Relaxed structures: YZn on amorphous HfO2

The learned potential PET-MAD made the oxide and the electrode by melting and quenching. DFT then relaxed the atoms toward forces of 0.1 eV/Å.

A periodic stack of oxide and electrode (Hf42O84Y25Zn25), relaxed in r2SCAN:
176
Lattice="10.5 0 0 0 10.5 0 0 0 25.7967" pbc="T T T"
O 8.991 2.684 0.231
Hf 4.09 5.412 0.308
Hf 5.592 10.256 0.452
O 1.338 1.887 0.984
O 7.11 8.825 1.011
Hf 7.105 6.7 1.088
O 0.425 7.488 1.157
O 0.828 4.398 1.516
O 9.174 0.378 1.634
O 3.554 3.951 1.732
O 5.654 5.451 1.688
O 2.013 9.793 1.785
O 3.182 6.575 1.88
O 4.762 9.151 1.981
Hf 0.057 9.339 2.1
O 6.139 0.794 2.187
O 8.888 6.246 2.204
Hf 2.043 2.948 2.592
Hf 0.418 6.01 2.554
Hf 3.195 8.466 2.979
O 6.716 7.261 3.099
Hf 6.782 9.334 3.134
Hf 9.139 1.607 3.248
Hf 4.333 5.246 3.296
O 8.924 8.701 3.314
O 3.07 1.542 3.623
O 1.189 7.693 3.577
Hf 5.057 1.516 3.745
O 0.278 2.786 3.653
O 5.529 3.483 3.69
O 0.017 0.145 3.893
O 2.435 4.638 3.982
O 7.874 0.384 4.201
Hf 8.46 6.844 4.196
O 4.225 7.201 4.241
O 8.187 3.119 4.255
O 10.015 5.447 4.288
O 5.334 10.121 4.443
O 2.54 9.482 4.766
O 7.219 8.514 5.275
Hf 9.987 3.694 5.432
O 4.773 5.074 5.375
Hf 9.216 9.686 5.352
Hf 6.578 3.754 5.506
O 7.275 5.815 5.545
Hf 1.721 0.842 5.585
O 9.78 7.713 5.587
Hf 1.347 8.073 5.656
O 5.735 1.841 5.763
Hf 5.542 7.06 5.84
O 10.432 1.814 6.08
O 2.778 2.56 6.077
Hf 2.731 4.609 6.091
O 0.517 9.786 6.374
Hf 6.245 10.328 6.351
O 2.344 6.636 6.569
O 8.4 3.652 6.738
O 0.807 4.546 6.672
O 8.199 0.082 6.832
O 5.098 8.699 6.852
Y 4.101 2.183 7.884
Y 8.144 5.644 7.866
Y 9.143 1.731 8.071
Zn 5.029 5.218 8.326
Zn 1.939 0.219 8.678
Y 1.572 5.973 8.779
Zn 10.241 8.444 9.025
Y 4.574 8.846 8.973
Zn 6.225 0.672 9.111
Zn 1.289 2.795 9.306
Zn 7.787 9.027 9.559
Zn 9.719 4.193 9.84
Zn 6.395 6.725 9.989
Zn 3.498 4.072 10.069
Zn 1.978 8.603 10.254
Y 6.611 3.641 10.497
Zn 7.945 0.877 10.736
Y 9.109 6.71 11.011
Y 2.714 1.46 11.377
Zn 9.865 2.39 11.532
Zn 5.493 0.908 11.567
Y 4.019 6.494 11.699
Y 10.201 10.018 11.793
Y 1.202 4.627 12.247
Zn 3.528 9.289 12.318
Zn 1.195 7.493 12.4
Y 6.659 8.816 12.449
Zn 8.806 4.388 12.866
Zn 6.737 5.79 13.023
Y 7.677 1.731 13.635
Y 4.493 3.919 14.006
Y 4.37 0.582 14.546
Y 9.378 6.828 14.516
Zn 2.301 6.091 14.553
Zn 9.219 9.821 14.587
Y 1.004 2.35 14.666
Y 1.596 9.275 14.728
Y 4.989 7.572 15.127
Zn 8.972 3.849 15.517
Zn 6.909 9.916 15.488
Zn 6.907 5.463 15.861
Y 6.266 2.506 16.648
Zn 3.137 2.696 16.856
Zn 2.625 7.582 16.893
Y 0.695 5.305 17.036
Y 9.624 0.812 17.059
Zn 0.27 8.367 17.287
Y 7.815 7.857 17.679
Y 4.319 5.371 17.918
Y 2.449 10.44 18.015
O 6.099 1.413 18.716
O 8.577 10.208 18.915
O 0.479 1.205 19.087
O 0.338 4.615 19.163
Hf 1.539 2.958 19.328
O 6.326 8.609 19.319
Hf 4.578 2.492 19.414
O 8.002 6.513 19.53
O 3.301 4.151 19.766
O 5.226 6.187 19.803
Hf 10.361 9.859 19.782
Hf 6.811 10.448 19.868
O 3.02 1.359 20.08
O 1.928 9.474 20.309
Hf 9.637 5.712 20.363
O 5.695 3.61 20.757
Hf 6.643 7.294 20.822
O 10.143 8.004 20.759
O 8.877 3.938 21.032
O 7.604 1.193 21.287
Hf 4.361 5.161 21.292
O 5.226 0.139 21.376
Hf 1.641 7.728 21.428
Hf 3.283 0.018 21.626
O 1.149 3.035 21.638
O 2.582 5.985 21.7
O 7.383 9.133 21.696
O 10.148 0.04 21.771
Hf 7.287 3.097 21.781
O 0.173 5.851 22.161
O 8.253 6.715 22.171
O 3.356 8.582 22.242
O 5.302 6.702 22.404
Hf 10.239 1.903 22.556
O 3.644 3.844 22.704
Hf 9.242 8.548 22.662
Hf 1.658 4.595 22.999
Hf 6.787 0.26 23.092
O 0.822 8.387 23.106
O 5.832 2.126 23.296
O 7.376 4.368 23.328
O 2.878 0.906 23.356
O 8.354 1.947 23.5
O 10.191 3.731 23.647
Hf 9.065 5.576 23.753
Hf 4.339 7.807 23.928
O 8.441 9.893 23.948
Hf 4.009 2.482 24.17
O 5.487 9.531 24.21
O 0.363 1.349 24.433
O 9.41 7.457 24.406
O 2.938 6.342 24.546
O 2.283 3.501 24.752
O 0.527 5.536 24.827
Hf 7.188 3.269 24.991
Hf 0.996 7.549 25.019
O 2.721 8.863 25.034
O 5.207 3.769 25.303
Hf 9.096 0.645 25.413
O 6.977 1.031 25.383
O 5.419 6.886 25.422
Hf 2.029 0.2 25.585
Hf 0.412 3.408 25.615
O 7.946 5.21 25.557
O 3.956 0.973 25.771
O 0.154 9.681 25.764

A periodic stack of oxide and electrode (Hf42O84Y25Zn25), relaxed in r2SCAN:
176
Lattice="10.5 0 0 0 10.5 0 0 0 24.8602" pbc="T T T"
Hf 7.483 7.043 0.021
O 0.532 1.384 0.056
O 6.573 9.167 0.085
Hf 7.219 0.64 0.277
Hf 5.093 3.64 0.35
O 9.19 8.102 0.285
O 4.357 1.649 0.494
O 6.901 2.56 0.782
O 0.843 6.1 0.844
Hf 2.529 7.568 0.839
O 9.051 10.478 1.055
O 3.611 3.658 1.732
O 3.435 9.394 1.658
O 9.389 3.481 1.769
O 6.552 7.044 1.782
Hf 5.314 8.676 1.768
Hf 10.357 1.599 1.947
O 2.17 1.122 2.042
O 6.068 0.155 2.056
O 5.837 4.42 2.16
O 3.834 6.777 2.162
Hf 9.739 8.61 2.267
Hf 10.384 5.101 2.419
O 9.034 6.548 2.385
O 1.371 8.142 2.449
Hf 4.061 1.79 2.618
Hf 7.398 3.252 2.767
O 1.853 5.186 3.13
O 0.119 10.415 3.074
Hf 4.021 5.083 3.201
O 8.015 8.848 3.155
O 8.515 1.502 3.262
Hf 2.103 9.883 3.389
O 0.555 2.599 3.682
O 5.974 2.086 3.833
Hf 7.285 6.804 3.771
Hf 7.135 0.035 3.886
O 5.702 8.694 3.859
O 7.911 4.756 3.965
O 3.815 0.356 4.062
O 3.548 3.054 4.245
O 10.292 7.946 4.153
O 5.473 5.971 4.419
Hf 1.537 6.921 4.429
O 10.469 5.172 4.586
O 2.953 8.401 4.599
Hf 1.598 3.829 5.037
Hf 10.167 1.24 5.066
O 3.011 5.502 5.24
O 8.696 10.277 5.349
O 0.964 10.087 5.416
Hf 4.574 9.213 5.531
O 6.141 0.142 5.646
O 8.21 7.182 5.562
Hf 4.788 1.874 5.748
O 9.018 2.73 5.97
Hf 8.828 4.781 5.962
Hf 9.875 8.591 6.019
O 1.293 2.146 6.178
O 0.94 7.245 6.26
Hf 4.771 5.638 6.422
O 3.784 0.301 6.637
O 4.601 3.623 6.701
O 6.788 5.178 6.695
O 5.171 7.771 6.806
Y 7.772 0.579 7.339
Y 1.758 0.209 7.447
Y 7.42 7.133 7.798
Y 10.473 2.857 7.952
Y 1 6.213 8.154
Y 6.216 3.628 8.366
Zn 9.755 8.825 8.767
Zn 8.858 4.907 8.929
Y 4.579 8.458 9.074
Zn 5.763 0.808 9.421
Zn 3.967 5.644 9.368
Zn 1.814 8.766 9.544
Zn 10.079 0.559 9.908
Zn 2.262 3.817 9.892
Zn 8.136 2.156 10.112
Zn 9.365 6.833 10.328
Zn 4.808 2.744 10.874
Y 7.504 9.321 10.878
Zn 1.824 6.464 10.97
Y 2.28 1.063 11.074
Y 6.594 5.711 11.089
Y 10.093 4.133 11.376
Zn 5.013 0.233 11.793
Y 0.308 8.735 11.86
Zn 6.977 2.812 12.32
Y 3.614 4.773 12.395
Y 3.576 8.312 12.567
Zn 8.686 6.691 12.817
Y 9.379 1.173 12.942
Zn 1.405 2.891 13.398
Zn 6.752 10.494 13.752
Y 0.863 6.058 13.974
Zn 9.003 8.929 14.002
Y 4.679 1.984 14.236
Y 6.273 7.726 14.168
Y 1.921 0.267 14.709
Y 7.473 4.706 14.805
Zn 7.574 1.971 15.038
Zn 3.862 6.062 15.037
Zn 2.592 3.908 15.301
Zn 2.833 8.114 15.685
Zn 8.928 7.004 15.791
Zn 4.663 9.846 15.788
Zn 0.282 8.682 15.879
Y 10.308 2.857 16.221
Zn 5.033 4.261 16.185
Y 7.892 9.88 16.536
Y 1.183 6.013 17.158
Y 5.298 7.186 17.484
Hf 3.332 2.225 17.572
Hf 7.048 2.637 17.743
O 6.889 0.567 18.036
O 9.129 2.453 18.146
O 1.435 2.691 18.09
Hf 8.179 5.605 18.182
Y 2.238 9.421 18.327
O 5.051 2.959 18.389
O 3.671 0.573 18.749
O 10.063 5.528 18.855
O 7.099 7.099 19.02
O 4.56 5.711 19.064
O 1.823 6.768 19.111
O 4.231 8.499 19.131
O 7.204 4.144 19.194
O 0.612 0.196 19.314
Hf 5.466 10.345 19.283
Hf 0.08 2.093 19.449
O 9.323 8.21 19.999
Hf 5.236 4.084 20.211
Hf 3.492 6.938 20.165
O 6.197 1.331 20.397
Hf 0.154 6.652 20.424
O 3.602 3.04 20.689
O 9.172 1.119 20.826
O 1.523 8.568 20.759
Hf 10.138 9.808 20.88
Hf 7.49 7.659 20.972
O 6.105 9.22 21.033
O 0.82 2.82 21.194
O 6.194 5.874 21.398
O 8.833 6.076 21.386
O 3.764 5.38 21.498
O 1.181 5.563 21.723
Hf 7.411 1.644 21.897
O 6.3 3.384 21.991
O 3.992 7.918 22.005
Hf 2.493 3.787 22.114
O 8.61 9.285 22.285
O 8.781 3.217 22.427
Hf 7.657 4.855 22.537
O 0.654 10.488 22.546
Hf 2.106 8.669 22.723
O 0.156 7.857 22.824
Hf 0.014 2.203 23.005
Hf 5.432 9.261 23.049
Hf 4.681 6.191 23.141
O 6.665 7.528 23.05
O 6.247 0.633 23.295
O 2.335 2.076 23.26
O 3.56 10.044 23.382
O 8.753 1.004 23.645
O 0.658 3.979 23.662
Hf 0.362 5.941 23.715
O 3.85 4.425 23.81
O 2.368 6.856 23.753
Hf 9.812 9.644 23.94
O 8.825 5.7 24.076
O 6.279 5.248 24.227
Hf 2.573 0.785 24.711
O 4.55 7.729 24.673
O 1.423 9.269 24.72

A periodic stack of oxide and electrode (Hf42O84Y25Zn25), relaxed in r2SCAN:
176
Lattice="10.5 0 0 0 10.5 0 0 0 25.2838" pbc="T T T"
Hf 8.554 6.706 0.028
O 6.179 0.802 0.349
O 0.86 0.492 0.377
Hf 1.146 4.493 0.485
O 7.756 2.809 0.947
O 10.29 6.35 0.934
Hf 7.169 9.646 0.934
O 7.532 5.574 1.316
O 2.237 6.184 1.288
O 4.638 2.995 1.427
O 10.243 3.327 1.376
O 4.762 6.276 1.508
O 2.987 8.715 1.518
Hf 1.043 7.877 1.599
O 3.444 0.698 1.66
O 8.148 8.041 1.92
Hf 10.213 1.022 2.031
Hf 6.234 1.968 2.008
O 5.682 8.865 2.091
O 8.11 0.316 2.298
O 2.345 3.968 2.318
O 10.399 9.374 2.27
Hf 8.623 4.054 2.443
Hf 6.431 6.854 2.598
O 1.324 1.433 3.008
Hf 4.026 9.711 2.991
Hf 3.249 2.283 3.079
Hf 3.199 5.695 3.096
O 5.333 0.871 3.423
O 2.036 7.479 3.514
O 7.245 2.88 3.558
O 9.905 5.221 3.607
Hf 8.73 9.211 3.688
O 7.292 5.33 3.755
O 4.903 6.408 4.015
O 9.871 0.422 4.182
O 4.444 3.661 4.264
O 7.325 7.791 4.331
O 3.161 0.549 4.432
O 9.93 7.91 4.701
O 4.833 9.021 4.721
O 2.123 5.351 4.893
Hf 1.181 0.83 5.026
O 2.011 2.812 4.969
Hf 0.255 4.049 5.044
O 7.611 10.489 4.956
Hf 8.538 1.92 5.053
Hf 8.661 6.29 5.061
Hf 6.342 4.218 5.238
Hf 1.37 7.407 5.443
Hf 5.743 0.183 5.471
O 8.549 4.016 5.576
O 1.444 9.462 5.835
Hf 5.248 7.369 5.862
O 10.34 2.199 5.957
O 6.453 2.277 6.009
Hf 3.299 3.917 6.162
O 10.437 5.851 6.198
O 7.088 6.099 6.346
O 3.237 7.483 6.437
O 4.845 5.148 6.451
O 3.84 2.478 7.428
Y 2.871 9.586 7.609
O 2.175 4.663 7.702
Zn 5.833 9.345 7.838
Y 5.852 1.885 8.247
Zn 8.192 9.936 8.184
Y 0.245 5.682 8.445
Y 3.674 6.357 8.546
Y 7.07 6.786 8.519
Y 2.655 3.029 9.274
Zn 1.366 8.211 9.55
Zn 9.413 8.172 9.743
Zn 4.62 8.917 9.924
Y 10.373 0.583 10.078
Zn 5.814 4.456 10.128
Zn 7.767 2.945 10.41
Zn 2.838 0.221 10.549
Zn 10.278 3.535 10.555
Y 7.118 9.788 10.927
Zn 1.346 5.67 11.037
Zn 5.586 6.801 11.131
Zn 3.796 5.009 11.545
Y 8.594 5.763 11.513
Y 5.046 1.95 11.687
Y 2.901 8.008 12.002
Y 1.797 3.228 12.639
Zn 1.436 0.251 12.838
Y 8.793 2.074 12.991
Y 9.669 9.006 13.237
Zn 0.722 6.346 13.399
Y 5.812 4.481 13.721
Zn 6.813 0.252 13.879
Y 6.175 7.822 13.87
Zn 3.102 5.87 14.258
Zn 8.692 6.234 14.388
Y 3.914 0.318 14.494
Zn 1.783 8.479 14.527
Zn 10.323 4.321 14.579
Zn 0.572 1.657 14.807
Zn 8.66 0.594 15.637
Zn 8.816 8.472 16.098
Y 2.62 3.358 16.223
Zn 4.677 5.286 16.213
Zn 6.353 9.716 16.227
Y 0.573 6.537 16.437
Y 3.863 7.998 16.559
Y 6.291 2.381 16.761
Y 0.954 10.168 16.763
Y 7.245 6.064 16.879
Y 9.608 3.072 17.105
Zn 4.175 0.322 17.383
O 7.8 4.096 17.841
O 2.746 3.469 18.497
Y 8.381 10.132 18.528
O 0.549 6.263 18.703
O 3.311 7.699 18.694
O 0.234 10.188 18.894
O 6.564 6.31 18.991
O 6.348 2.291 19.103
O 0.143 2.829 19.124
Hf 4.138 2.213 19.252
Hf 1.265 4.538 19.378
Hf 4.399 6.006 19.394
Hf 0.376 8.112 19.527
Hf 6.861 4.256 19.698
O 8.921 8.313 19.818
Hf 3.583 9.369 19.854
O 6.747 9.835 20.03
O 2.583 1.028 20.132
O 8.837 1.074 20.284
Hf 0.335 1.228 20.261
Hf 7.077 7.75 20.346
O 2.808 5.355 20.491
O 4.915 7.765 20.546
O 1.76 9.029 20.756
Hf 6.843 1.231 20.904
O 4.866 1.708 21.125
O 5.456 5.276 21.091
O 7.992 5.878 21.235
O 0.547 4.541 21.348
O 0.294 7.163 21.432
O 7.193 3.264 21.537
O 4.123 9.825 21.823
O 1.107 1.816 22.061
Hf 3.174 1.209 22.185
O 6.859 8.273 22.287
Hf 9.712 5.743 22.356
Hf 2.305 5.042 22.512
O 3.343 3.316 22.636
Hf 4.81 8.089 22.638
O 10.12 10.068 22.635
Hf 6.488 4.912 22.742
O 7.183 0.57 22.797
O 2.853 7.103 22.835
Hf 1.072 8.481 22.849
Hf 8.334 9.383 23.273
O 2.008 10.299 23.337
O 9.628 7.646 23.581
O 9.287 2.505 23.774
O 0.669 5.24 23.809
O 8.209 5.372 23.825
O 5.273 6.335 23.751
Hf 0.328 1.317 23.864
O 5.925 3.354 24.013
O 3.89 1.165 24.177
Hf 7.495 1.967 24.352
O 4.286 8.77 24.501
O 3.129 4.978 24.604
Hf 3.955 3.075 24.701
O 1.754 2.801 24.802
O 7.374 8.286 24.767
O 8.631 0.116 24.896
O 1.545 8.301 24.908
Hf 3.724 6.871 25.213
Hf 2.842 10.16 25.245

A periodic stack of oxide and electrode (Hf42O84Y25Zn25), relaxed in r2SCAN:
176
Lattice="10.5 0 0 0 10.5 0 0 0 25.2893" pbc="T T T"
O 10.036 0.69 0.128
Hf 6.468 4.488 0.121
O 5.196 0.59 0.231
Hf 3.711 2.139 0.331
Hf 4.256 7.316 0.455
Hf 8.109 7.486 0.48
O 1.759 1.698 0.569
O 9.506 3.16 0.881
O 7.793 10.453 1.042
O 6.196 7.997 1.124
O 10.072 6.507 1.224
O 2.443 6.506 1.289
O 7.638 5.58 1.441
O 6.434 3.075 1.599
O 3.896 8.943 1.629
O 1.345 9.669 1.618
O 4.989 5.726 1.684
Hf 5.804 9.957 1.799
Hf 8.188 1.898 1.869
O 3.72 3.457 1.924
Hf 9.829 9.608 1.926
Hf 9.681 4.756 2.178
O 4.073 0.968 2.437
O 8.485 8.207 2.453
Hf 3.101 5.329 2.799
O 1.048 4.265 2.924
O 9.493 0.735 2.991
Hf 2.727 10.133 3.017
O 6.631 1.097 3.097
O 8.746 3.236 3.247
Hf 6.507 5.707 3.273
Hf 5.092 2.581 3.372
O 5.585 9.417 3.75
O 8.664 5.66 3.779
O 0.108 8.903 3.842
O 1.61 1.051 4.03
O 4.575 6.106 4.148
O 6.424 3.981 4.252
O 2.098 6.414 4.301
Hf 8.779 7.674 4.42
Hf 1.462 3.042 4.473
O 3.416 3.781 4.456
O 6.804 7.182 4.628
O 3.074 8.95 4.602
Hf 9.973 0.425 4.995
Hf 6.616 0.154 5.076
Hf 4.927 7.995 5.104
O 8.376 9.528 5.09
O 5.072 1.562 5.161
O 8.127 1.454 5.338
O 10.269 2.475 5.333
Hf 8.325 3.441 5.255
Hf 1.329 8.039 5.331
O 10.052 7.078 5.839
Hf 3.247 5.378 6.006
O 1.41 4.362 6.1
O 0.696 9.876 6.283
O 5.837 9.275 6.387
O 8.888 4.738 6.653
O 4.224 7.063 6.703
O 1.806 6.824 6.907
Hf 0.157 5.561 7.218
Y 4.94 2.016 7.308
Zn 7.841 1.55 7.77
Y 0.881 0.067 8.38
Zn 4.13 4.43 8.454
Y 7.633 4.481 8.508
Y 6.327 9.163 8.524
Y 2.983 7.482 8.655
Zn 9.37 8.099 9.026
Zn 2.748 2.34 9.266
Zn 0.074 3.063 9.559
Zn 3.714 10.451 9.63
Zn 10.117 5.687 9.926
Zn 5.158 6.034 10.056
Y 8.739 0.745 10.33
Y 5.425 2.95 10.777
Y 2.339 4.813 10.789
Zn 8.585 3.637 11.196
Y 7.612 6.873 11.21
Zn 5.993 0.135 11.296
Y 0.5 8.259 11.439
Y 4.267 8.337 11.717
Y 1.629 1.199 11.798
Zn 5.271 5.623 12.766
Zn 3.817 3.457 13.161
Zn 9.665 2.173 13.305
Y 10.093 5.138 13.252
Y 8.203 10.064 13.414
Zn 2.211 9.124 13.639
Y 4.399 0.557 13.995
Y 6.93 3.47 13.96
Y 2.493 6.106 14.13
Zn 1.662 3.004 14.369
Zn 10.419 8.106 14.481
Zn 0.589 0.318 14.643
Y 7.484 6.971 14.761
Zn 4.636 8.096 14.855
Zn 4.416 2.97 15.607
Zn 4.961 5.54 15.567
Zn 6.444 9.563 15.686
Zn 7.16 1.418 15.917
Y 9.84 2.925 16.127
Zn 0.367 6.274 16.267
Zn 2.243 1.365 16.424
Y 2.148 8.767 16.556
Y 9.16 9.558 16.912
Zn 8.672 6.034 17.127
Y 2.501 4.346 17.263
Y 4.891 0.75 17.574
O 9.635 1.274 17.674
Y 5.908 7.53 17.714
Y 6.095 4.136 17.836
O 0.641 9.134 18.293
Hf 0.754 0.682 18.752
O 8.095 3.899 18.932
Hf 8.149 1.9 19.034
O 4.025 7.804 18.982
O 6.052 2.093 19.075
O 4.124 4.066 19.182
O 1.832 5.29 19.167
Hf 0.478 7.12 19.154
O 6.019 5.895 19.41
O 6.414 9.109 19.359
O 9.073 7.716 19.58
O 4.015 0.401 19.723
O 9.03 0.089 19.775
O 10.417 2.45 19.889
Hf 8.055 5.708 19.988
Hf 3.81 5.976 19.95
Hf 4.488 2.436 20.357
Hf 4.638 9.105 20.418
Hf 1.04 4.001 20.64
O 1.89 7.467 20.552
O 10.115 5.524 20.725
Hf 8.001 9.064 20.681
O 1.074 0.282 20.753
O 2.547 2.568 21.049
O 7.926 1.916 21.138
O 7.619 7.164 21.509
O 4.511 7.07 21.622
Hf 9.853 1.245 21.657
O 7.901 4.56 21.73
O 2.697 5.175 21.657
O 5.22 3.742 21.807
O 6.112 9.27 21.919
Hf 2.547 0.764 22.047
O 3.243 9.358 21.972
O 4.666 1.214 22.113
O 9.04 9.921 22.307
O 0.024 3.417 22.438
Hf 2.433 7.465 22.472
Hf 6.949 2.848 22.624
Hf 9.482 5.288 22.887
O 0.445 6.771 23.01
Hf 6.316 7.359 23.027
O 0.882 0.971 23.228
Hf 3.817 4.524 23.282
O 6.909 1.008 23.624
Hf 5.192 10.348 23.581
O 3.207 0.45 24.107
O 2.551 3.255 24.106
O 2.917 6.18 24.128
O 8.065 6.348 24.076
O 4.694 8.38 24.061
O 7.799 3.752 24.179
O 5.425 5.83 24.186
O 7.248 8.774 24.194
Hf 8.525 10.421 24.216
O 1.838 8.467 24.304
O 5.074 3.266 24.475
Hf 0.306 2.698 24.55
O 0.173 4.811 24.59
Hf 1.416 10.337 24.959
Hf 0.967 6.671 25.057
O 9.709 8.73 25.272

A periodic stack of oxide and electrode (Hf42O84Y25Zn25), relaxed in r2SCAN:
176
Lattice="10.5 0 0 0 10.5 0 0 0 25.2567" pbc="T T T"
Hf 4.106 9.91 0.105
Hf 0.891 1.077 0.362
Hf 2.026 4.259 0.42
O 7.559 5.09 0.552
Hf 10.064 8.36 0.653
Hf 7.496 0.928 0.803
O 9.465 1.746 0.888
O 5.708 2.066 0.901
O 10.48 4.493 1.127
O 0.796 9.855 1.352
O 5.9 10.12 1.431
O 8.566 9.656 1.523
O 1.133 7.443 1.625
O 1.392 2.301 1.935
O 6.627 7.232 1.877
O 3.608 9.064 1.884
O 5.477 4.413 1.976
O 2.263 5.172 2.074
O 9.304 7.07 2.113
O 7.607 2.403 2.637
Hf 9.773 2.886 2.593
Hf 7.153 5.35 2.685
O 3.792 1.162 2.812
Hf 5.304 2.621 2.908
Hf 0.482 5.829 2.869
Hf 1.944 8.84 2.945
O 8.999 4.65 3.136
Hf 8.031 8.403 3.067
Hf 5.015 9.99 3.296
O 1.407 0.065 3.941
Hf 2.206 2.095 3.869
O 0.881 3.75 3.921
O 5.983 1.132 4.136
O 9.573 1.609 4.077
O 7.544 6.669 4.221
O 1.3 7.346 4.182
O 3.884 3.183 4.337
O 6.601 9.149 4.262
O 6.594 4.136 4.42
O 3.693 8.902 4.456
O 9.309 9.026 4.564
Hf 7.614 2.123 4.903
O 10.156 5.692 5.1
Hf 10.442 0.259 5.39
O 4.726 6.075 5.541
Hf 8.192 5.435 5.661
O 1.24 1.888 5.832
O 8.884 3.485 5.945
O 8.376 0.526 6.042
Hf 4.817 4.129 6.039
Hf 0.574 4.045 6.06
Hf 0.479 7.301 6.088
Hf 4.248 7.859 6.117
Hf 7.792 9.086 6.205
O 6.277 2.635 6.435
O 2.793 3.977 6.648
O 8.753 7.293 6.653
O 0.472 9.318 6.682
O 5.875 8.921 6.782
O 2.416 7.519 6.923
Y 7.706 3.168 8.043
Y 2.112 2.178 8.059
Y 2.58 5.6 8.279
Zn 5.762 5.473 8.538
Y 1.72 9.064 8.577
Zn 0.005 4.213 8.796
Y 5.531 9.889 8.807
Y 8.633 6.683 8.916
Zn 8.638 9.882 9.205
Zn 9.889 1.715 9.578
Zn 4.601 7.318 10.139
Zn 3.214 0.678 10.273
Zn 7.483 1.335 10.391
Y 5.133 3.212 10.515
Zn 1.687 3.571 10.722
Zn 10.291 8.389 10.691
Zn 0.831 0.29 10.813
Zn 0.793 6.108 10.761
Zn 7.164 8.559 10.944
Zn 6.523 5.89 11.042
Y 9.225 3.869 11.481
Y 2.553 8.57 11.989
Y 5.372 0.312 12.124
Zn 8.714 6.915 12.148
Y 3.516 5.279 12.402
Y 9.11 10.249 12.717
Zn 7.248 2.267 12.895
Y 2.036 1.914 13.233
Y 5.901 7.998 13.798
Y 6.926 5.017 13.892
Y 0.475 5.828 13.873
Zn 4.87 2.66 14.196
Zn 9.035 3.052 14.566
Zn 8.857 7.763 14.603
Zn 4.111 10.426 14.686
Zn 3.323 6.817 14.916
Zn 3.024 4.316 15.221
Y 7.023 0.521 15.322
Y 1.47 9.146 15.281
Zn 10.185 0.947 15.4
Zn 0.837 3.35 15.643
Zn 6.669 3.2 16.137
Zn 7.089 7.239 16.382
Y 3.618 1.886 16.881
Y 9.02 5.012 16.971
Y 5.105 5.382 17.172
Y 4.538 8.766 17.15
Y 9.266 9.078 17.199
Y 1.865 6.399 17.599
Y 10.351 1.974 18.165
O 3.99 6.909 18.482
O 1.991 1.392 18.586
Hf 1.539 9.736 18.604
Hf 6.676 2.948 18.804
O 8.743 3.449 18.796
O 10.363 5.501 18.801
O 4.638 2.094 19.028
O 10.024 10.488 19.103
O 5.891 8.91 19.207
O 3.563 9.749 19.206
O 7.173 0.885 19.253
O 6.174 4.919 19.306
Hf 6.933 7.178 19.271
O 8.584 8.381 19.294
O 1.763 7.868 19.591
Hf 10.281 7.242 19.812
Hf 5.233 0.287 20.057
O 2.837 4.37 20.145
Hf 2.693 2.389 20.226
Hf 3.864 7.952 20.265
O 0.453 2.804 20.449
Hf 8.412 10.205 20.405
Hf 9.427 4.276 20.57
O 8.427 6.173 20.739
O 5.557 6.88 20.805
O 7.4 3.507 21.112
O 4.084 1.511 21.398
O 0.373 5.64 21.372
O 10.331 8.439 21.529
O 1.608 0.383 21.572
O 6.641 0.612 21.614
Hf 6.085 5.145 21.619
O 4.771 9.322 21.589
O 9.165 1.003 21.736
O 7.772 8.769 21.849
Hf 2.223 5.091 21.88
O 2.691 7.358 21.991
Hf 0.42 1.833 22.442
O 2.253 3.03 22.358
O 4.223 5.376 22.42
Hf 7.583 2.114 22.697
O 9.378 3.315 22.67
Hf 1.329 9.174 22.745
Hf 9.025 7.27 22.801
Hf 6.314 9.566 22.967
O 5.659 3.143 23.13
O 7.048 6.101 23.097
Hf 3.91 2.05 23.381
O 0.386 0.256 23.807
O 4.984 0.432 23.828
Hf 3.697 6.891 23.822
O 9.602 5.719 23.895
O 0.153 8.098 23.991
O 7.522 0.4 24.109
O 2.184 5.612 24.151
O 2.819 8.755 24.219
O 5.337 8.329 24.384
O 0.705 2.899 24.452
O 8.207 8.082 24.53
O 7.654 2.89 24.633
Hf 9.361 4.048 24.713
O 2.826 0.94 24.942
O 3.74 3.423 24.962
O 5.007 5.817 24.952
Hf 5.803 3.864 25.217
Hf 6.73 6.904 25.164
